Relaxed structures from a DFT study of the asymmetric 64° grain boundary (-2 1 -15)/(6 -3 5) in D022 Al3Ti

They can include metastable forms and reference structures, such as a clean host or a free molecule. Learned potentials proposed many of the starting structures, and made any amorphous part.

A form of the boundary (171 Al and 57 Ti atoms), relaxed in r2SCAN:
228
Lattice="8.5522 0 -0.0062 4.2761 13.5295 -0.0024 -0.0133 -1.3129 31.2774" pbc="T T T"
Al 2.138 6.765 0
Al 5.552 0.404 0.122
Ti 4.696 7.578 0.28
Al 8.126 1.219 0.391
Al 7.27 8.382 0.558
Al 2.132 2.029 0.658
Ti 9.838 9.194 0.84
Al 4.694 2.847 0.91
Al 3.854 10.014 1.1
Al 7.272 3.664 1.184
Ti 6.427 10.814 1.376
Al 9.832 4.464 1.47
Al 8.985 11.621 1.634
Al 3.843 5.284 1.735
Ti 11.541 12.44 1.903
Al 6.413 6.1 2.013
Al 5.568 13.25 2.127
Al 8.978 6.901 2.317
Ti 3.847 0.522 2.42
Al 6.399 1.369 2.591
Al 2.975 7.725 2.583
Al 5.57 8.542 2.868
Ti 8.994 2.151 2.953
Al 2.999 2.981 3.17
Al 8.129 9.325 3.157
Al 10.695 10.165 3.435
Ti 5.549 3.807 3.453
Al 8.124 4.628 3.714
Al 4.722 10.962 3.672
Al 7.285 11.747 3.953
Ti 2.113 5.385 4.111
Al 4.661 6.276 4.226
Al 9.812 12.609 4.19
Al 8.108 -0.154 4.346
Al 2.255 0.658 4.654
Ti 7.258 7.04 4.672
Al 9.835 7.841 4.884
Al 4.724 1.506 4.955
Al 7.194 2.321 5.003
Ti 3.836 8.739 5.18
Al 6.422 9.556 5.445
Al 1.331 3.19 5.477
Al 3.818 3.845 5.686
Al 6.325 4.764 5.825
Ti 8.999 10.215 5.826
Al 11.493 11.302 5.966
Al 0.461 0.983 6.44
Al 8.954 5.578 6.414
Ti 5.572 12.035 6.353
Al 8.26 12.668 6.543
Al 2.939 6.236 6.593
Al 5.436 7.321 6.698
Ti 6.403 0.436 6.886
Al 8.171 8.027 7.311
Ti 3.174 1.499 7.357
Al 7.815 3.207 7.385
Al 10.766 8.561 7.416
Al 4.58 9.86 7.588
Al 5.184 3.357 7.927
Al 7.25 10.612 8.048
Ti 6.903 5.791 8.197
Al 9.957 10.898 8.313
Al 12.246 12.521 8.527
Al 2.492 3.832 8.607
Ti 0.828 1.571 8.835
Al 4.326 6.004 8.881
Al 6.16 8.283 9.122
Al 5.101 -0.334 9.237
Ti 10.24 6.468 9.369
Al 6.839 1.66 9.467
Al 8.585 4.107 9.672
Al 2.497 -0.3 9.804
Al 3.425 8.695 9.827
Ti 5.308 10.795 9.981
Ti 4.196 2.041 10.149
Al 5.973 4.311 10.36
Al 7.77 6.617 10.548
Al 9.433 8.955 10.542
Ti 11.079 11.255 10.783
Al 8.594 -0.066 10.979
Al 1.719 2.303 11.138
Al 3.386 4.631 11.117
Ti 5.159 6.966 11.293
Al 8.418 11.487 11.295
Al 6.874 9.207 11.587
Al 5.97 0.269 11.714
Ti 7.712 2.581 11.877
Al 2.54 7.2 12.038
Al 9.418 4.904 12.05
Al 4.251 9.518 12.274
Al 3.386 0.522 12.464
Ti 5.985 11.789 12.473
Al 5.107 2.833 12.611
Al 6.837 5.172 12.802
Ti 8.54 7.481 12.949
Al 10.209 9.758 13.026
Al 11.94 12.045 13.215
Al 0.856 0.827 13.383
Ti 2.561 3.155 13.489
Al 4.256 5.447 13.572
Al 5.977 7.733 13.779
Al 7.691 10.047 13.949
Ti 9.357 12.317 13.946
Al 6.826 1.101 14.134
Al 8.548 3.396 14.314
Al 10.255 5.72 14.423
Ti 3.394 8.003 14.526
Al 5.114 10.299 14.72
Al 4.245 1.358 14.918
Al 6.839 12.609 14.87
Ti 5.96 3.674 15.041
Al 7.683 5.976 15.246
Al 9.388 8.278 15.371
Al 11.079 10.562 15.475
Ti 8.534 -0.656 15.633
Al 1.713 1.656 15.803
Al 3.404 3.94 15.906
Al 5.109 6.242 16.032
Ti 6.832 8.544 16.236
Al 5.953 -0.391 16.408
Al 8.547 10.86 16.36
Al 7.678 1.919 16.558
Ti 9.398 4.216 16.752
Al 2.537 6.498 16.854
Al 4.244 8.822 16.964
Al 5.967 11.117 17.143
Ti 3.435 -0.099 17.331
Al 5.101 2.171 17.328
Al 6.815 4.485 17.498
Al 8.536 6.771 17.705
Ti 10.231 9.064 17.788
Al 11.936 11.392 17.894
Al 0.852 0.173 18.062
Al 2.583 2.46 18.251
Ti 4.252 4.737 18.329
Al 5.955 7.046 18.475
Al 7.685 9.385 18.666
Ti 6.808 0.429 18.804
Al 9.406 11.696 18.814
Al 8.541 2.7 19.003
Al 10.252 5.018 19.239
Al 3.374 7.314 19.227
Ti 5.08 9.637 19.4
Al 6.822 11.949 19.563
Al 5.918 3.011 19.69
Al 4.375 0.732 19.983
Ti 7.634 5.252 19.984
Al 11.073 9.916 20.14
Al 9.406 7.588 20.161
Al 4.199 12.284 20.299
Ti 1.713 0.963 20.494
Al 3.36 3.264 20.735
Al 5.022 5.601 20.73
Al 6.819 7.907 20.918
Ti 8.597 10.177 21.128
Ti 7.484 1.423 21.297
Al 9.368 3.523 21.45
Al 10.295 12.518 21.474
Al 4.207 8.111 21.606
Al 5.953 10.558 21.811
Ti 2.553 5.75 21.909
Al 7.692 12.552 22.041
Al 6.633 3.935 22.155
Al 8.467 6.214 22.396
Ti 11.964 10.648 22.442
Al 10.3 8.386 22.67
Al 0.546 -0.303 22.75
Al 2.835 1.321 22.964
Ti 5.889 6.427 23.081
Al 5.542 1.606 23.23
Al 7.608 8.861 23.35
Al 8.212 2.358 23.689
Al 2.026 3.657 23.862
Al 4.977 9.011 23.892
Ti 9.618 10.719 23.92
Al 4.621 4.192 23.966
Ti 6.39 11.782 24.391
Al 7.357 4.897 24.579
Al 4.533 -0.45 24.734
Al 9.854 5.982 24.685
Al 12.332 11.235 24.837
Ti 7.22 0.183 24.925
Al 3.838 6.64 24.864
Al 1.3 0.916 25.312
Ti 3.794 2.003 25.451
Al 6.467 7.454 25.452
Al 8.974 8.373 25.592
Al 6.371 2.662 25.833
Al 11.462 9.028 25.801
Ti 8.957 3.479 26.097
Al 5.598 9.898 26.274
Al 8.068 10.712 26.323
Al 2.957 4.377 26.394
Ti 5.535 5.178 26.605
Al 10.537 11.56 26.623
Al 4.685 12.372 26.931
Al 2.981 -0.391 27.088
Al 8.131 5.942 27.051
Ti 10.679 6.833 27.167
Al 5.507 0.471 27.325
Al 8.07 1.256 27.605
Al 4.669 7.59 27.563
Al 2.098 2.053 27.843
Ti 7.243 8.411 27.824
Al 4.664 2.893 28.12
Al 9.793 9.237 28.107
Ti 3.798 10.067 28.325
Al 7.223 3.676 28.409
Al 9.818 4.493 28.694
Al 6.393 10.849 28.686
Ti 8.945 11.696 28.858
Al 3.814 5.317 28.961
Al 7.224 -1.032 29.15
Al 6.379 6.118 29.265
Ti 1.251 -0.222 29.375
Al 8.95 6.934 29.543
Al 3.807 0.597 29.643
Al 2.96 7.754 29.808
Ti 6.365 1.404 29.902
Al 5.52 8.554 30.094
Al 8.939 2.205 30.178
Ti 2.954 3.024 30.437
Al 8.098 9.372 30.368
Al 10.66 10.189 30.619
Al 5.522 3.836 30.719
Al 4.666 10.999 30.886
Ti 8.096 4.64 30.998
Al 7.241 11.814 31.156

A form of the boundary (174 Al and 58 Ti atoms), relaxed in r2SCAN:
232
Lattice="8.5522 0 -0.0101 4.2761 13.5295 -0.0078 0.8423 3.3543 32.0342" pbc="T T T"
Al 2.138 6.765 0
Al 5.552 0.399 0.109
Ti 4.698 7.578 0.282
Al 8.127 1.212 0.378
Al 7.27 8.388 0.567
Al 2.129 2.021 0.653
Ti 9.838 9.2 0.841
Al 4.691 2.84 0.906
Al 3.853 10.015 1.114
Al 7.269 3.659 1.163
Ti 6.427 10.828 1.397
Al 9.834 4.46 1.463
Al 8.994 11.63 1.646
Al 3.835 5.279 1.73
Ti 11.558 12.443 1.915
Al 6.406 6.098 2.008
Al 5.574 13.245 2.187
Al 8.978 6.899 2.31
Ti 3.852 0.524 2.434
Al 6.41 1.36 2.573
Al 2.971 7.726 2.581
Ti 9.007 2.138 2.923
Al 5.561 8.548 2.872
Al 2.986 2.956 3.195
Al 8.12 9.332 3.163
Ti 5.535 3.799 3.428
Al 10.678 10.166 3.44
Al 8.13 4.604 3.687
Al 4.705 10.982 3.696
Al 7.306 11.769 3.988
Ti 2.104 5.376 4.082
Al 4.653 6.274 4.218
Al 9.866 12.636 4.203
Al 12.476 13.435 4.492
Ti 7.262 7.02 4.674
Al 2.201 0.655 4.803
Al 7.237 2.28 4.922
Al 9.818 7.838 4.883
Al 4.72 1.529 4.97
Ti 3.82 8.728 5.173
Al 6.408 9.553 5.438
Al 1.289 3.02 5.484
Al 3.749 3.898 5.689
Al 6.324 4.733 5.763
Ti 8.952 10.208 5.779
Al 11.48 11.279 5.966
Al 9.022 5.471 6.398
Ti 5.572 12.075 6.49
Al 8.275 12.664 6.503
Al 2.896 6.396 6.561
Al 5.443 7.26 6.68
Ti 10.791 13.949 6.798
Al 7.834 3.081 7.251
Ti 3.335 1.444 7.442
Al 8.192 7.934 7.361
Al 10.638 8.804 7.44
Al 4.623 9.751 7.533
Al 5.248 3.288 7.791
Al 0.73 1.036 8.079
Ti 6.915 5.581 8.145
Al 2.417 3.775 8.305
Al 7.509 10.612 8.264
Al 12.108 12.341 8.424
Al 4.286 5.899 8.812
Al 9.444 12.897 9
Al 6.13 8.202 9.088
Ti 10.151 6.313 9.152
Ti 6.868 1.725 9.318
Al 6.786 13.069 9.524
Al 8.55 4.046 9.581
Al 3.433 8.488 9.724
Ti 5.165 10.789 9.869
Al 4.232 1.915 9.992
Al 5.959 4.229 10.324
Al 9.343 8.798 10.337
Ti 7.722 6.562 10.509
Al 11.06 11.038 10.519
Ti 1.667 2.22 10.725
Al 4.31 13.44 10.742
Al 3.315 4.517 10.993
Ti 8.501 11.391 11.249
Al 5.142 6.788 11.266
Al 6.849 9.117 11.401
Al 10.243 13.69 11.504
Al 7.699 2.476 11.739
Al 9.399 4.847 11.913
Ti 2.525 7.076 11.95
Al 4.237 9.379 12.11
Al 5.989 11.693 12.206
Al 7.651 13.972 12.236
Ti 5.08 2.769 12.456
Al 6.832 5.045 12.734
Al 8.55 7.388 12.853
Al 10.219 9.651 12.852
Ti 11.958 11.951 13.008
Al 5.125 14.264 13.158
Al 2.525 3.006 13.287
Al 4.23 5.3 13.455
Ti 5.971 7.616 13.643
Al 7.694 9.955 13.753
Al 9.375 12.231 13.776
Al 11.091 14.516 13.965
Ti 8.539 3.293 14.168
Al 1.692 5.595 14.318
Al 3.379 7.882 14.383
Al 5.114 10.208 14.51
Ti 6.823 12.514 14.638
Al 8.521 14.792 14.759
Al 5.953 3.537 14.946
Al 7.68 5.862 15.121
Ti 9.385 8.181 15.252
Al 11.084 10.471 15.29
Al 4.25 12.765 15.442
Al 5.966 15.075 15.611
Ti 3.392 3.831 15.774
Al 5.095 6.111 15.888
Al 6.816 8.439 16.018
Al 8.537 10.767 16.148
Ti 10.24 13.047 16.261
Al 7.667 1.802 16.425
Al 9.383 4.112 16.594
Al 2.549 6.406 16.746
Ti 4.247 8.696 16.784
Al 5.953 11.015 16.915
Al 7.68 13.34 17.09
Al 5.112 2.085 17.277
Ti 6.809 4.363 17.398
Al 8.519 6.669 17.526
Al 10.253 8.995 17.653
Al 11.941 11.282 17.718
Ti 5.094 13.584 17.868
Al 2.541 2.361 18.071
Al 4.258 4.646 18.26
Al 5.938 6.923 18.282
Ti 7.662 9.261 18.393
Al 9.403 11.577 18.581
Al 11.108 13.872 18.748
Al 8.507 2.613 18.878
Ti 1.675 4.926 19.028
Al 3.413 7.226 19.184
Al 5.083 9.489 19.183
Al 6.801 11.832 19.302
Ti 8.553 14.109 19.58
Al 5.982 2.905 19.8
Al 7.644 5.184 19.83
Al 9.396 7.499 19.926
Ti 11.108 9.801 20.086
Al 4.234 12.03 20.122
Al 5.934 14.402 20.297
Al 3.39 3.187 20.532
Al 6.784 7.76 20.635
Ti 5.132 5.486 20.787
Al 8.491 10.089 20.77
Al 10.318 12.36 21.043
Al 9.323 3.437 21.293
Ti 11.965 14.657 21.311
Al 2.572 5.839 21.517
Ti 5.911 10.316 21.527
Al 4.29 8.079 21.698
Al 7.674 12.648 21.712
Al 9.401 14.962 22.044
Ti 8.468 6.088 22.167
Al 10.2 8.39 22.312
Al 6.847 3.808 22.512
Al 5.083 12.831 22.454
Ti 6.765 15.153 22.718
Al 7.503 8.675 22.947
Ti 3.482 10.564 22.883
Al 4.189 3.981 23.036
Al 9.347 10.978 23.223
Al 1.525 4.536 23.612
Al 11.215 13.103 23.731
Al 6.124 6.266 23.772
Ti 6.718 11.296 23.89
Al 12.903 15.841 23.957
Al 8.385 13.59 24.245
Al 9.009 7.126 24.503
Al 2.995 8.073 24.596
Ti 10.298 15.434 24.594
Al 5.44 8.943 24.675
Al 5.798 13.796 24.785
Ti 2.842 2.929 25.237
Al 8.19 9.618 25.356
Al 5.358 4.213 25.533
Ti 8.06 4.802 25.546
Al 10.737 10.481 25.475
Al 4.611 11.406 25.638
Al 2.153 5.598 26.07
Ti 4.681 6.669 26.257
Al 7.309 12.144 26.273
Al 9.884 12.979 26.347
Al 7.225 7.324 26.597
Al 12.343 13.858 26.552
Ti 9.813 8.149 26.863
Al 6.396 14.597 27.113
Al 8.912 15.348 27.066
Al 3.815 9.04 27.153
Al 11.432 16.222 27.233
Ti 6.371 9.857 27.362
Al 1.156 3.443 27.544
Al 3.767 4.241 27.833
Al 8.98 10.603 27.817
Al 6.327 5.108 28.048
Ti 11.529 11.501 27.954
Al 8.928 5.896 28.34
Al 5.503 12.273 28.349
Al 2.955 6.711 28.596
Ti 8.098 13.078 28.608
Al 10.647 13.921 28.841
Al 5.513 7.546 28.873
Ti 4.626 14.74 29.113
Al 8.072 8.33 29.164
Al 10.662 9.151 29.454
Al 7.223 15.517 29.463
Ti 9.781 16.354 29.602
Al 4.655 9.979 29.726
Al 8.059 3.632 29.849
Al 7.227 10.779 30.028
Ti 2.075 4.435 30.121
Al 9.798 11.599 30.306
Al 4.639 5.247 30.39
Ti 7.206 6.049 30.639
Al 3.798 12.417 30.573
Al 9.78 6.862 30.922
Al 6.364 13.218 30.873
Al 8.942 14.038 31.13
Ti 3.795 7.677 31.194
Al 11.504 14.857 31.383
Al 6.363 8.489 31.469
Al 5.505 15.665 31.658
Ti 8.934 9.299 31.754
Al 8.08 16.479 31.927

A form of the boundary (177 Al and 59 Ti atoms), relaxed in r2SCAN:
236
Lattice="8.5522 0 -0.0051 4.2761 13.5295 0.0078 0.9156 3.6681 32.3501" pbc="T T T"
Al 5.555 0.406 0.132
Ti 4.701 7.579 0.277
Al 8.122 1.214 0.398
Al 7.271 8.39 0.548
Al 2.133 2.022 0.659
Ti 9.838 9.203 0.834
Al 4.696 2.837 0.929
Al 3.855 10.019 1.086
Al 7.266 3.65 1.196
Ti 6.425 10.823 1.372
Al 9.834 4.457 1.471
Al 8.983 11.636 1.629
Al 3.846 5.273 1.736
Ti 11.543 12.444 1.91
Al 6.417 6.089 2.013
Al 5.563 13.252 2.147
Al 8.979 6.899 2.305
Ti 3.847 0.53 2.439
Al 2.986 7.715 2.571
Al 6.41 1.353 2.672
Al 5.568 8.536 2.848
Ti 8.985 2.142 2.938
Al 8.125 9.337 3.139
Al 2.986 2.967 3.21
Al 10.693 10.156 3.409
Ti 5.552 3.782 3.481
Al 8.132 4.594 3.729
Al 4.714 10.972 3.659
Al 7.273 11.781 3.95
Ti 2.129 5.398 4.066
Al 4.691 6.239 4.23
Al 9.821 12.602 4.209
Al 12.4 13.406 4.439
Ti 7.276 7.026 4.641
Al 2.154 0.686 4.732
Al 9.838 7.849 4.851
Al 4.715 1.497 5.016
Al 7.263 2.3 5.196
Ti 3.851 8.683 5.153
Al 6.423 9.54 5.387
Al 1.285 3.136 5.498
Al 3.795 3.881 5.697
Ti 8.98 10.245 5.798
Al 6.402 4.712 5.891
Al 11.512 11.196 5.902
Ti 5.549 11.984 6.336
Al 9.002 5.541 6.368
Al 2.967 6.316 6.537
Al 8.161 12.716 6.529
Al 5.489 7.276 6.663
Ti 10.655 13.692 6.812
Al 0.41 0.91 6.877
Al 8.197 8.018 7.228
Ti 3.029 1.584 7.344
Al 10.743 8.631 7.394
Al 4.611 9.779 7.537
Ti 8.092 3.299 7.654
Al 5.331 3.046 7.768
Al 7.259 10.525 7.976
Ti 7.014 5.825 8.222
Al 9.918 11.018 8.245
Al 2.5 4.006 8.387
Al 12.302 12.345 8.455
Al 4.385 6.034 8.834
Al 6.195 8.281 9.087
Al 6.554 13.014 9.065
Al 9.19 13.314 9.123
Al 6.964 1.396 9.295
Al 1.11 1.854 9.251
Ti 10.265 6.527 9.335
Al 3.448 8.725 9.797
Al 8.718 4.353 9.879
Ti 5.332 10.753 9.942
Ti 4.115 2.113 10.116
Al 6.011 4.25 10.214
Al 9.465 9.037 10.505
Al 7.823 6.778 10.576
Ti 11.087 11.317 10.727
Al 4.421 13.433 10.934
Al 3.411 4.703 11.071
Al 8.389 11.59 11.15
Ti 5.178 7.009 11.258
Al 1.844 2.5 11.449
Al 6.914 9.263 11.571
Al 10.245 13.866 11.624
Ti 7.763 2.607 11.761
Al 2.569 7.282 12.029
Al 9.491 5.018 12.184
Al 4.282 9.573 12.252
Ti 6.006 11.838 12.457
Al 7.691 14.124 12.48
Al 5.151 2.903 12.566
Al 6.864 5.213 12.727
Ti 8.578 7.564 12.98
Al 10.229 9.828 12.993
Al 11.957 12.088 13.178
Al 5.155 14.397 13.379
Al 4.303 5.519 13.558
Ti 2.655 3.276 13.652
Al 6.004 7.788 13.747
Al 7.721 10.108 13.935
Ti 9.377 12.379 13.887
Al 11.124 14.694 14.075
Al 8.573 3.436 14.297
Al 1.776 5.818 14.511
Ti 3.435 8.072 14.51
Al 5.143 10.358 14.707
Al 6.869 12.665 14.854
Al 8.569 14.964 14.94
Ti 5.995 3.734 15.04
Al 7.709 6.029 15.205
Al 9.437 8.349 15.387
Al 11.105 10.614 15.437
Ti 4.281 12.933 15.615
Al 6.03 15.249 15.817
Al 3.485 4.029 16.008
Al 5.15 6.309 16.013
Ti 6.862 8.611 16.174
Al 8.575 10.913 16.335
Al 10.24 13.193 16.34
Al 7.695 1.973 16.531
Ti 9.443 4.289 16.733
Al 2.619 6.608 16.911
Al 4.288 8.873 16.961
Al 6.016 11.193 17.143
Ti 7.73 13.488 17.307
Al 5.156 2.258 17.408
Al 6.855 4.558 17.494
Al 8.582 6.864 17.641
Ti 10.289 9.151 17.838
Al 11.948 11.404 17.836
Al 5.152 13.786 18.051
Al 2.6 2.528 18.273
Al 6.004 7.114 18.413
Ti 4.348 4.843 18.461
Al 7.721 9.435 18.601
Ti 11.069 13.946 18.696
Al 9.422 11.703 18.79
Al 8.57 2.826 18.968
Al 1.767 5.134 19.17
Al 3.495 7.394 19.355
Ti 5.147 9.658 19.368
Al 6.861 12.01 19.621
Al 8.574 14.319 19.782
Al 6.034 3.098 19.867
Ti 7.718 5.384 19.891
Al 9.442 7.65 20.096
Al 4.233 12.204 20.164
Al 11.155 9.94 20.318
Ti 5.961 14.616 20.587
Al 3.479 3.356 20.724
Al 6.81 7.96 20.777
Al 11.881 14.723 20.899
Ti 8.547 10.213 21.09
Al 5.335 5.633 21.198
Al 10.314 12.52 21.277
Al 9.303 3.789 21.413
Ti 2.637 5.906 21.621
Al 4.26 8.185 21.843
Al 5.902 10.445 21.771
Al 7.714 12.973 22.133
Ti 9.61 15.11 22.232
Ti 8.393 6.469 22.405
Al 5.006 12.87 22.469
Al 10.277 8.497 22.551
Ti 3.46 10.696 23.013
Al 12.614 15.369 23.096
Al 6.761 15.827 23.053
Al 4.534 3.908 23.225
Al 7.17 4.209 23.283
Al 7.53 8.941 23.261
Al 9.34 11.189 23.514
Al 1.423 4.877 23.893
Al 11.225 13.216 23.961
Al 3.807 6.205 24.103
Ti 6.71 11.397 24.126
Al 6.466 6.698 24.372
Al 8.394 14.177 24.58
Ti 5.632 13.923 24.694
Al 9.113 7.443 24.811
Al 2.981 8.592 24.954
Ti 10.695 15.638 25.004
Al 5.528 9.205 25.12
Ti 3.07 3.53 25.535
Al 13.314 16.312 25.47
Al 8.236 9.947 25.685
Al 5.563 4.506 25.818
Al 10.757 10.907 25.811
Ti 8.176 5.238 26.012
Al 4.723 11.681 25.98
Al 2.213 6.027 26.446
Ti 4.744 6.977 26.549
Al 7.323 12.51 26.456
Al 9.93 13.341 26.651
Al 12.44 14.086 26.85
Al 7.302 7.682 26.961
Ti 9.874 8.539 27.195
Al 6.462 14.922 27.152
Al 9.009 15.725 27.332
Al 3.887 9.373 27.496
Al 11.571 16.537 27.615
Ti 6.449 10.196 27.707
Al 1.324 3.817 27.909
Al 3.903 4.62 28.139
Al 9.033 10.984 28.118
Ti 11.596 11.824 28.282
Al 6.452 5.441 28.397
Al 5.592 12.628 28.619
Al 9.011 6.25 28.688
Al 3.032 7.066 28.939
Ti 8.172 13.441 28.867
Al 10.739 14.255 29.138
Al 5.6 7.885 29.209
Ti 4.74 15.08 29.41
Al 8.156 8.687 29.499
Al 7.315 15.869 29.676
Al 10.739 9.507 29.777
Ti 9.878 16.693 29.909
Al 4.746 10.323 30.042
Al 8.162 3.97 30.201
Al 7.308 11.134 30.335
Ti 2.182 4.779 30.438
Al 9.879 11.95 30.612
Al 4.742 5.586 30.718
Al 3.891 12.765 30.877
Ti 7.3 6.4 30.976
Al 6.458 13.572 31.152
Al 9.87 7.204 31.262
Al 9.028 14.385 31.419
Ti 3.887 8.02 31.514
Al 11.592 15.201 31.689
Al 6.453 8.833 31.8
Al 5.603 16.009 31.949
Ti 9.024 9.643 32.071
Al 8.17 16.816 32.216
Al 3.054 10.433 32.35

A form of the boundary (171 Al and 57 Ti atoms), relaxed in r2SCAN:
228
Lattice="8.5522 0 -0.0044 4.2761 13.5295 -0.0083 -0.1873 -1.3692 31.1878" pbc="T T T"
Al 2.138 6.765 0
Al 5.551 0.403 0.118
Ti 4.699 7.574 0.277
Al 8.124 1.22 0.392
Al 7.272 8.383 0.568
Al 2.129 2.031 0.659
Ti 9.843 9.191 0.838
Al 4.691 2.847 0.907
Al 3.86 10.009 1.104
Al 7.267 3.668 1.184
Ti 6.429 10.813 1.383
Al 9.827 4.466 1.472
Al 8.987 11.619 1.639
Al 3.84 5.284 1.734
Ti 11.547 12.438 1.896
Al 6.406 6.105 2.014
Al 5.571 13.25 2.129
Al 8.979 6.906 2.32
Ti 3.845 0.519 2.421
Al 6.392 1.369 2.582
Al 2.979 7.726 2.581
Al 5.579 8.549 2.89
Ti 8.987 2.153 2.955
Al 2.991 2.975 3.173
Al 8.138 9.329 3.171
Ti 5.541 3.812 3.443
Al 10.706 10.165 3.423
Al 8.116 4.64 3.719
Al 4.746 10.963 3.679
Al 7.295 11.738 3.973
Ti 2.11 5.382 4.115
Al 4.658 6.287 4.228
Al 9.805 12.61 4.198
Al 8.104 -0.155 4.328
Al 2.251 0.643 4.66
Ti 7.247 7.068 4.717
Al 4.709 1.493 4.949
Al 9.845 7.824 4.889
Al 7.171 2.318 4.983
Ti 3.851 8.756 5.186
Al 1.31 3.203 5.488
Al 6.476 9.581 5.59
Al 3.806 3.835 5.667
Al 6.309 4.76 5.81
Ti 9.066 10.189 5.761
Al 11.544 11.308 5.921
Al 0.431 0.99 6.415
Ti 5.583 12.058 6.364
Al 8.939 5.622 6.47
Al 2.931 6.214 6.588
Al 8.246 12.537 6.624
Al 5.409 7.328 6.729
Ti 6.372 0.413 6.839
Ti 3.149 1.406 7.372
Al 7.766 3.193 7.367
Al 10.78 8.552 7.428
Al 8.145 8.121 7.483
Al 4.65 9.898 7.632
Al 5.13 3.322 7.899
Al 10.061 10.996 8.128
Ti 6.847 5.744 8.18
Al 12.208 12.603 8.522
Al 2.424 3.788 8.573
Ti 0.74 1.566 8.821
Ti 7.468 10.713 8.832
Al 4.268 5.965 8.866
Al 4.917 -0.393 9.195
Al 6.064 8.262 9.16
Ti 10.167 6.402 9.324
Al 6.734 1.623 9.422
Al 8.513 4.073 9.647
Al 3.361 8.603 9.839
Al 2.362 -0.285 9.856
Al 5.043 10.871 10.019
Ti 4.118 2.038 10.15
Al 5.891 4.272 10.338
Al 9.274 8.935 10.331
Al 7.692 6.57 10.525
Ti 10.999 11.226 10.696
Al 8.475 -0.026 10.958
Al 1.631 2.302 11.11
Al 3.301 4.587 11.086
Ti 5.061 6.878 11.288
Al 8.418 11.498 11.419
Al 6.798 9.196 11.461
Al 5.871 0.237 11.665
Ti 7.612 2.547 11.844
Al 9.332 4.865 12.026
Al 2.433 7.136 11.991
Al 4.187 9.448 12.231
Al 3.298 0.5 12.442
Ti 5.913 11.756 12.369
Al 5.019 2.805 12.601
Al 6.754 5.129 12.777
Ti 8.459 7.439 12.91
Al 10.125 9.712 12.92
Al 11.874 12.002 13.152
Al 0.772 0.796 13.358
Ti 2.474 3.109 13.468
Al 4.164 5.4 13.538
Al 5.894 7.69 13.722
Al 7.608 10.018 13.855
Ti 9.292 12.289 13.928
Al 6.74 1.056 14.1
Al 8.461 3.358 14.287
Al 10.164 5.677 14.391
Ti 3.303 7.963 14.463
Al 5.035 10.274 14.657
Al 6.75 12.572 14.806
Al 4.163 1.321 14.9
Ti 5.879 3.629 15.03
Al 7.6 5.939 15.206
Al 9.303 8.245 15.313
Al 10.996 10.529 15.403
Ti 12.727 12.838 15.581
Al 1.629 1.617 15.784
Al 3.322 3.901 15.874
Al 5.025 6.207 15.981
Ti 6.746 8.518 16.157
Al 8.462 10.825 16.287
Al 5.875 -0.426 16.381
Al 7.59 1.872 16.53
Ti 9.322 4.183 16.724
Al 2.46 6.469 16.796
Al 4.164 8.788 16.9
Al 5.885 11.09 17.087
Ti 3.332 -0.143 17.259
Al 5.017 2.128 17.332
Al 6.731 4.456 17.465
Al 8.461 6.746 17.649
Ti 10.151 9.038 17.719
Al 11.853 11.35 17.829
Al 0.75 0.144 18.035
Al 2.5 2.434 18.267
Ti 4.166 4.707 18.277
Al 5.871 7.017 18.41
Al 7.606 9.342 18.587
Al 9.326 11.647 18.745
Ti 6.712 0.39 18.818
Al 8.437 2.698 18.956
Al 10.192 5.01 19.196
Al 3.293 7.282 19.161
Ti 5.013 9.599 19.343
Al 6.754 11.909 19.522
Al 5.827 2.95 19.726
Al 4.206 0.649 19.769
Ti 7.564 5.268 19.899
Al 9.323 7.559 20.101
Al 10.994 9.844 20.077
Al 4.149 12.172 20.229
Ti 1.626 0.92 20.491
Al 4.933 5.576 20.662
Al 6.734 7.874 20.849
Al 3.351 3.211 20.856
Ti 8.507 10.108 21.037
Al 7.582 1.275 21.168
Al 9.264 3.543 21.348
Al 10.262 12.431 21.331
Al 4.112 8.073 21.54
Al 5.891 10.523 21.765
Ti 2.458 5.744 21.863
Al 6.56 3.884 22.027
Al 7.708 12.539 21.993
Al 8.357 6.181 22.321
Ti 5.157 1.433 22.355
Ti 11.885 10.58 22.366
Al 10.201 8.358 22.614
Al 0.417 -0.456 22.665
Ti 5.778 6.403 23.007
Al 2.564 1.15 23.059
Al 7.495 8.825 23.288
Al 7.975 2.248 23.555
Al 4.479 4.025 23.704
Al 1.845 3.594 23.759
Al 4.859 8.953 23.82
Ti 9.476 10.74 23.815
Ti 6.253 11.734 24.348
Al 7.216 4.819 24.458
Al 4.378 -0.391 24.563
Al 9.694 5.932 24.599
Al 3.686 6.524 24.717
Ti 7.042 0.088 24.823
Al 12.194 11.156 24.772
Al 1.081 0.838 25.266
Ti 3.559 1.957 25.426
Al 6.316 7.387 25.377
Al 8.819 8.311 25.52
Al 6.149 2.565 25.597
Al 11.315 8.943 25.699
Ti 8.774 3.39 26.001
Al 5.454 9.828 26.204
Al 7.916 10.653 26.238
Al 2.78 4.323 26.298
Ti 5.378 5.078 26.47
Al 10.374 11.503 26.527
Al 4.521 12.301 26.859
Al 2.82 -0.463 26.989
Al 7.967 5.86 26.959
Ti 10.515 6.765 27.072
Al 5.33 0.408 27.214
Al 7.879 1.184 27.508
Al 4.509 7.506 27.468
Ti 7.084 8.335 27.744
Al 1.918 1.981 27.764
Al 4.486 2.817 28.016
Al 9.634 9.172 28.014
Ti 3.638 9.993 28.232
Al 7.045 3.597 28.297
Al 9.646 4.42 28.606
Al 6.232 10.778 28.605
Ti 8.78 11.627 28.766
Al 3.646 5.24 28.867
Al 7.054 -1.104 29.058
Al 6.218 6.041 29.173
Ti 1.078 -0.292 29.291
Al 3.638 0.527 29.548
Al 8.785 6.862 29.453
Al 2.798 7.68 29.715
Ti 6.196 1.333 29.804
Al 5.358 8.478 30.003
Al 8.764 2.138 30.083
Ti 2.782 2.956 30.349
Al 7.934 9.299 30.28
Al 10.496 10.115 30.528
Al 5.353 3.763 30.619
Al 4.501 10.926 30.795
Ti 7.926 4.572 30.91
Al 7.074 11.743 31.069
